Relaxed structures: amorphous Ge35Ga15Si10S40

A learned potential made each cell by melting and quenching, and set its density. DFT then relaxed only the atoms.

A cell of the glass (12 Ga, 28 Ge, 32 S and 8 Si atoms), relaxed in r2SCAN-D3:
80
Lattice="12.4107 0 0 0 12.4107 0 0 0 12.4107" pbc="T T T"
S 3.18 5.512 0.129
Ge 0.504 11.427 0.398
S 10.012 4.381 0.6
Ga 11.065 8.24 0.866
S 7.745 10.123 1.14
Ga 7.866 3.468 1.16
S 3.945 12.115 1.205
Si 9.872 10.308 1.35
Ge 7.51 1.069 1.65
Ge 10.801 6.015 2.069
Si 5.158 1.039 2.32
S 4.457 3.088 2.295
S 5.908 6.495 2.44
Ge 4.025 7.76 2.352
S 0.363 4.913 2.766
Ge 0.218 12.264 2.776
S 10.451 11.315 3.247
S 0.007 8.505 3.301
Ge 7.91 4.307 3.549
S 5.193 9.501 3.513
Ga 8.932 0.654 3.683
S 8.53 8.353 3.678
Ge 12.383 2.656 3.771
Si 6.51 7.819 4.024
Ge 9.922 2.814 4.139
Ge 9.325 6.232 4.089
Ge 1.199 10.297 4.064
Ga 0.869 6.644 4.311
S 3.144 6.953 4.308
S 4.742 0.656 4.401
Si 4.655 2.803 4.411
Ga 3.305 9.327 4.954
S 6.427 3.762 5.186
S 3.16 3.654 5.649
S 7.998 0.265 5.823
Ge 1.178 2.526 5.997
S 6.518 7.284 6.094
Ge 10.371 7.069 6.17
S 10.024 3.134 6.428
Ge 7.298 9.977 6.431
Ge 0.48 10.521 6.354
S 10.665 10.7 6.577
Ge 0.218 6.486 6.68
Ga 1.293 0.292 7.247
Ge 4.43 6.627 7.211
Si 8.827 1.513 7.331
Si 3.516 8.892 7.278
Ge 9.403 8.954 7.387
Ge 12.24 4.049 7.627
Ge 1.153 8.643 7.776
S 3.564 0.419 8.031
S 7.064 2.372 8.32
Ga 4.404 10.719 8.497
S 6.725 10.683 8.602
Si 9.926 0.577 9.214
S 9.003 5.14 9.214
Ge 12.294 12.357 9.267
S 5.079 6.899 9.624
Ge 0.05 9.728 9.746
S 3.174 3.553 9.763
Ga 10.075 9.037 9.78
Si 8.093 3.373 9.879
Ge 8.7 11.122 10.124
Ga 3.363 1.214 10.22
S 0.151 5.901 10.566
S 9.62 2.149 10.727
S 3.871 10.405 10.744
Ga 4.649 5.011 10.798
Ga 10.352 5.604 11.002
Ge 1.149 0.759 11.206
Ga 1.501 4.266 11.297
Ge 5.271 8.537 11.402
S 6.575 3.741 11.476
S 9.47 7.64 11.514
Ge 4.982 12.277 11.574
Ge 0.69 9.002 12.073
Ge 7.431 11.908 12.139
S 10.608 11.695 12.281
S 0.565 2.578 12.389
Ge 3.008 7.859 12.401

A cell of the glass (12 Ga, 28 Ge, 32 S and 8 Si atoms), relaxed in r2SCAN-D3:
80
Lattice="12.4107 0 0 0 12.4107 0 0 0 12.4107" pbc="T T T"
Ga 6.059 6.943 0.095
S 5.467 2.735 0.345
S 3.986 6.051 0.389
Ga 11.397 11.187 0.379
Ge 0.312 8.419 0.59
S 9.403 12.245 0.553
S 0.538 6.254 0.805
S 5.8 11.466 0.77
Ge 8.375 7.427 0.893
S 2.36 10.607 0.859
S 2.229 3.212 1.098
Si 4.344 9.92 1.145
Si 4.152 4.165 1.249
Si 7.244 3.065 1.445
Ge 9.489 5.459 2.072
Ge 11.592 9.716 2.292
S 11.677 2.203 2.419
S 7.204 4.948 2.367
Ga 9.759 1.001 2.515
Ge 9.279 8.837 2.694
S 7.655 1.626 2.931
S 4.578 8.914 2.932
Si 2.547 3.147 3.228
S 4.328 4.279 3.371
S 2.872 1.122 3.685
Ge 5.51 10.955 3.825
Ge 0.223 11.191 4.03
S 9.665 6.97 4.073
S 1.106 4.274 4.324
Ge 7.609 9.766 4.258
S 10.434 12.177 4.297
Si 11.978 2.811 4.437
S 10.128 3.641 5.048
Ge 7.961 7.666 5.475
S 3.213 7.524 5.631
S 12.402 9.499 5.668
Ga 8.899 11.197 5.682
S 6.376 6.086 5.774
Ga 2.698 1.196 5.921
S 0.347 1.39 6.013
Ga 5.257 10.807 6.319
S 4.093 2.957 6.671
Si 4.905 7.234 6.818
Ga 2.087 9.251 6.765
S 3.075 11.563 6.889
Ge 7.089 0.109 7.119
Ge 10.472 3.937 7.276
Ge 9.421 8.061 7.381
Ga 10.885 10.037 7.374
Ge 9.769 12.317 7.734
S 5.61 8.979 7.789
Ga 11.404 1.79 7.888
S 1.379 4.696 7.9
Ge 10.874 6.25 8.109
S 8.316 3.524 8.186
Ge 6.39 2.135 8.344
Si 3.337 4.046 8.346
S 4.522 5.955 8.686
Ge 0.835 6.751 8.897
Ge 2.268 8.8 9.147
Ge 0.153 10.051 9.177
Ge 7.985 8.041 9.329
Ge 8.1 0.031 9.51
S 4.268 11.714 10.023
S 3.351 2.943 10.128
Ge 11.842 1.6 10.246
Ge 6.535 6.22 10.17
Ga 8.322 4.54 10.251
S 7.596 10.335 10.407
Ge 10.426 5.677 10.451
Ga 1.142 3.31 10.663
Ge 0.405 11.894 10.86
Ge 0.35 5.562 11.076
Ge 11.433 9.259 11.09
Ga 9.576 1.301 11.184
Ge 9.493 7.79 11.244
Si 5.631 10.689 11.201
S 4.71 8.795 11.691
Ge 2.737 12.382 11.762
S 8.747 3.217 12.247

A cell of the glass (12 Ga, 28 Ge, 32 S and 8 Si atoms), relaxed in r2SCAN-D3:
80
Lattice="12.4107 0 0 0 12.4107 0 0 0 12.4107" pbc="T T T"
S 10.841 7.202 0.292
Ge 5.233 8.398 0.755
Si 4.263 12.053 0.754
Ga 7.452 1.613 0.947
Ge 11.721 4.103 0.946
S 2.141 12.325 0.884
S 4.327 4.896 1.148
S 11.828 1.612 1.274
Si 1.583 1.907 1.413
S 7.786 3.947 1.463
Ge 7.66 8.316 1.499
S 0.566 9.392 1.49
S 5.09 1.454 1.631
Ge 3.275 6.907 1.914
S 4.911 10.429 1.882
Ge 9.263 10.201 1.986
Ge 8.724 0.207 2.581
Ge 9.438 4.847 3.116
S 1.392 5.211 3.07
Ge 11.342 9.146 3.193
Ga 11.028 0.901 3.451
Ga 2.029 3.005 3.562
Ge 7.909 6.884 3.611
Ga 5.05 1.191 3.943
S 12.079 11.264 4.087
S 5.675 7.229 4.211
S 7.228 0.342 4.389
S 4.208 3.294 4.412
S 3.533 12.11 4.668
S 1.976 7.964 4.794
Ge 0.112 2.233 4.882
Si 0.943 6.087 4.982
S 8.879 3.739 5.226
S 11.232 6.266 5.165
S 8.85 9.8 5.389
Ga 11.159 4.034 5.721
Ga 10.857 10.717 5.931
Ga 8.477 1.489 5.987
Ge 8.494 7.68 6.027
Si 6.092 7.444 6.317
Ga 3.847 3.714 6.749
Ge 3.85 12.356 6.84
Ge 1.58 8.732 6.888
S 10.307 0.283 7.008
Ga 0.152 1.033 7.01
Ge 1.669 4.902 6.988
S 11.87 9.248 7.276
Ge 5.452 5.499 7.462
Ge 3.14 10.319 7.902
Ge 4.798 1.81 7.996
Ga 7.323 2.055 7.983
S 12.127 3.896 7.951
Ge 5.457 9.212 8.026
S 7.067 10.711 8.165
Ge 9.199 6.41 8.324
Ge 7.509 4.531 8.383
Ge 2.034 6.87 8.362
Ge 1.975 0.352 8.813
Ge 4.256 6.544 9.287
Ga 11.213 5.447 9.572
S 8.157 1.061 9.821
S 3.633 4.482 10.106
S 8.332 7.799 10.097
Ga 0.534 7.018 10.239
Ge 4.134 1.722 10.441
S 0.019 9.235 10.42
Ge 7.202 10.119 10.372
Ge 2.575 10.39 10.454
Ge 4.714 8.635 10.572
S 6.87 4.419 10.711
Ge 6.619 1.999 11.073
S 4.799 11.863 11.086
S 10.301 3.847 11.265
Si 8.512 4.799 12.019
Si 2.907 4.857 12.038
S 1.403 3.262 12.075
Si 8.784 7.141 12.137
S 1.866 6.683 12.223
S 10.053 10.689 12.267
Si 11.586 9.235 12.37

A cell of the glass (12 Ga, 28 Ge, 32 S and 8 Si atoms), relaxed in r2SCAN-D3:
80
Lattice="12.4107 0 0 0 12.4107 0 0 0 12.4107" pbc="T T T"
Ge 7.405 4.983 0.004
S 3.265 8.128 0
Ga 11.848 11.98 0.023
S 1.217 10.714 0.385
Ge 7.818 2.582 0.938
Ga 0.717 3.321 1.39
S 9.648 9.11 1.437
S 6.058 1.397 1.699
Ga 6.348 6.508 1.745
Si 6.694 11.757 1.713
Ga 10.249 5.877 1.912
Ge 11.729 7.805 1.861
Si 10.769 0.184 2.036
Ge 4.545 8.178 2.159
S 2.548 2.45 2.378
Ge 8.995 11.142 2.37
S 5.102 4.722 2.502
Ge 9.616 2.129 2.663
Ga 1.344 11.047 2.67
Ge 11.226 3.91 2.851
Ga 4.986 10.587 3.004
Ge 8.31 6.454 3.264
S 1.582 5.456 3.45
S 3.237 11.86 3.483
S 12.174 0.006 3.594
Ge 0.634 8.876 3.635
Ge 2.672 7.403 3.711
Si 2.441 3.59 4.175
Si 5.637 4.816 4.495
Ge 8.646 10.328 4.617
S 7.775 4.486 4.685
Ge 9.134 8.041 4.894
Ge 6.386 10.932 5.141
Ge 9.11 1.212 5.154
Ga 11.69 4.147 5.294
S 4.213 3.556 5.445
Ge 11.551 8.304 5.537
S 6.913 0.801 5.601
S 5.651 6.724 5.573
S 1.166 2.908 5.74
Ge 3.463 7.182 6.05
Ge 9.631 11.456 6.535
S 10.022 2.794 6.59
Ge 11.771 6.211 6.793
S 2.514 10.778 6.85
Ge 7.888 7.802 6.978
Ga 8.404 4.366 7.117
S 11.435 10.079 7.076
Ge 6.324 9.783 7.355
Ga 3.958 9.117 7.489
Ge 1.826 5.99 7.845
S 4.385 1.257 8.092
Ge 9.562 6.279 8.069
S 6.538 3.817 8.243
Si 2.946 12.108 8.383
Ge 8.048 10.987 8.632
S 1.134 0.712 8.997
S 2.782 7.828 9.207
Ge 0.177 10.046 9.499
S 3.882 11.091 10.023
Si 4.808 0.622 10.087
Ge 1.965 4.425 10.086
Ga 6.468 5.025 10.121
S 6.113 7.447 10.114
S 12.223 7.754 10.225
Ga 9.974 7.162 10.3
Ge 9.037 9.453 10.324
Ge 7.16 0.162 10.492
S 10.733 11.115 10.522
Si 1.824 1.992 10.572
Si 4.134 7.09 10.729
S 4.103 4.957 10.95
S 8.637 1.53 11.437
S 3.689 1.662 11.6
S 0.162 1.883 11.91
S 0.887 5.105 12.001
S 9.641 5.545 12.027
S 6.498 10.999 12.087
Ga 0.834 7.506 12.338
Ge 7.654 8.887 12.309

A cell of the glass (12 Ga, 28 Ge, 32 S and 8 Si atoms), relaxed in r2SCAN-D3:
80
Lattice="12.4107 0 0 0 12.4107 0 0 0 12.4107" pbc="T T T"
S 0.546 11.392 0.492
Ge 10.702 4.894 0.712
S 11.588 8.411 0.726
Ga 3.641 5.491 0.906
S 7.31 6.223 0.938
Ge 9.333 11.605 1.29
S 1.51 5.216 1.363
Ge 3.755 11.106 1.461
Si 11.34 10.351 1.561
Ga 6.437 4.221 1.748
Ge 0.264 1.157 1.762
Ge 7.689 9.916 1.818
Ge 4.469 1.046 2.039
S 10.302 3.244 2.305
Ge 10.689 6.992 2.278
Ga 8.307 7.656 2.479
Ge 2.607 9.019 2.472
Ge 6.726 1.992 2.739
Ga 8.983 0.999 2.847
S 4.648 5.244 3.039
Ga 5.728 10.74 2.993
Ga 2.349 1.004 3.325
S 11.645 10.407 3.691
S 4.491 8.708 4.138
Ga 11.826 6.136 4.33
Si 5.442 6.745 4.339
Si 1.274 10.027 4.33
Si 10.786 3.961 4.356
S 1.683 5.955 4.503
S 7.487 6.889 4.505
S 9.765 0.467 4.862
S 3.333 2.598 4.985
S 2.33 11.779 5.053
S 5.706 12.063 5.051
Ge 6.73 1.87 5.238
S 12.216 2.6 5.167
Ga 1.581 3.945 5.412
S 8.967 3.958 5.417
S 4.79 6.383 6.427
Ga 3.614 8.378 6.377
Ge 8.937 1.837 6.517
Ge 1.244 8.866 6.459
Ge 11.987 7.095 6.702
Ge 4.859 2.725 6.77
S 8.587 9.264 6.983
Ge 1.778 0.439 7.301
Ge 5.962 11.618 7.345
S 1.825 4.093 7.818
S 4.98 9.525 7.887
Ga 10.198 8.14 7.956
Ge 8.456 11.271 8.119
Ge 4.222 0.746 8.152
Ge 4.052 4.836 8.186
Ge 1.475 10.541 8.26
Si 0.25 5.497 8.4
S 7.599 4.586 8.73
S 11.1 4.071 8.779
Ge 7.144 6.882 8.967
Ge 3.348 9.603 9.583
S 12.094 10.218 9.655
Si 9.393 4.95 9.773
Ga 3.179 7.032 9.807
S 9.421 7.11 9.978
S 0.898 6.253 10.333
S 1.569 0.716 10.358
S 8.344 10.239 10.399
Ge 5.03 0.608 10.573
S 10.665 0.928 10.689
S 7.19 1.296 10.653
Si 12.239 12.001 10.854
Ga 8.765 12.265 11.441
Ge 6.362 7.182 11.478
Ge 4.58 10.744 11.521
S 9.14 4.069 11.686
Ge 0.521 4.386 11.946
Ge 6.727 9.589 11.941
S 4.067 7.318 12.05
Ge 1.621 2.132 12.173
S 5.004 3.98 12.196
Si 4.043 2.005 12.303

A cell of the glass (12 Ga, 28 Ge, 32 S and 8 Si atoms), relaxed in r2SCAN-D3:
80
Lattice="12.4107 0 0 0 12.4107 0 0 0 12.4107" pbc="T T T"
Ge 7.317 10.639 0.007
Ge 1.091 5.468 0.508
Si 2.605 10.631 0.639
Ge 6.359 2.234 0.74
S 1.211 12.278 0.739
S 4.622 7.349 0.914
Ge 0.608 3.185 1.2
Ge 4.008 2.957 1.366
S 1.182 9.166 1.428
Ga 2.436 7.182 1.666
Ge 9.074 10.439 1.872
S 4.232 10.925 1.934
S 9.79 0.153 1.982
Ge 2.23 1.587 2.264
S 6.478 1.263 2.897
S 8.565 6.193 3.101
S 9.546 3.057 3.299
Si 8.525 1.124 3.438
S 7.734 10.092 3.716
Ga 3.832 3.849 3.816
S 3.036 7.937 3.896
Ga 3.281 10.247 3.879
Ge 0.384 2.632 4.016
S 1.225 11.178 4.12
S 1.63 4.693 4.203
Ge 5.555 5.662 4.376
Ga 8.682 8.063 4.409
S 10.885 8.525 4.441
Si 8.693 4.6 4.5
S 3.609 1.757 5.152
Ga 8.12 11.962 5.231
S 6.922 4.026 5.441
S 4.727 10.35 5.691
Ge 1.898 8.052 5.984
Si 0.799 10.245 5.982
S 10.212 5.249 6.054
Ge 1.559 1.806 6.193
Si 11.045 9.47 6.317
Ga 2.112 5.596 6.376
S 7.685 7.83 6.42
Ga 6.037 12.338 6.542
S 4.515 6.259 6.554
S 10.398 1.904 6.656
S 9.632 11.03 6.833
Ge 4.931 2.126 7.182
Ge 4.021 8.753 7.167
Si 9.095 6.585 7.378
Ge 0.855 12.129 7.377
Ge 1.298 3.768 7.741
Ga 11.19 3.663 7.817
Ge 10.867 0.267 8.165
Ge 10.85 7.99 8.25
Ge 5.348 4.924 8.333
S 6.331 11.256 8.647
S 7.726 5.673 8.771
Ge 0.63 6.848 8.918
S 7.269 2.22 9.036
Ge 3.564 1.373 9.361
Ge 2.07 11.89 9.45
Ga 5.214 9.226 9.483
S 4.694 6.818 9.833
Si 6.697 0.448 10.053
Ge 2.024 3.155 10.053
Ge 10.548 3.903 10.235
Ga 9.704 8.916 10.212
Ga 8.072 3.982 10.407
S 1.629 8.32 10.56
Ge 3.154 10.091 10.69
S 7.48 8.881 10.915
Ge 0.236 0.064 11.005
Ge 11.925 5.854 10.977
S 4.92 0.729 11.21
Ge 12.265 2.49 11.301
S 8.318 12.365 11.279
S 11.082 10.73 11.383
Si 4.879 5.915 11.768
Ge 3.047 4.379 11.929
Ga 12.371 8.981 11.93
S 10.634 7.51 11.989
S 6.795 4.957 12.119
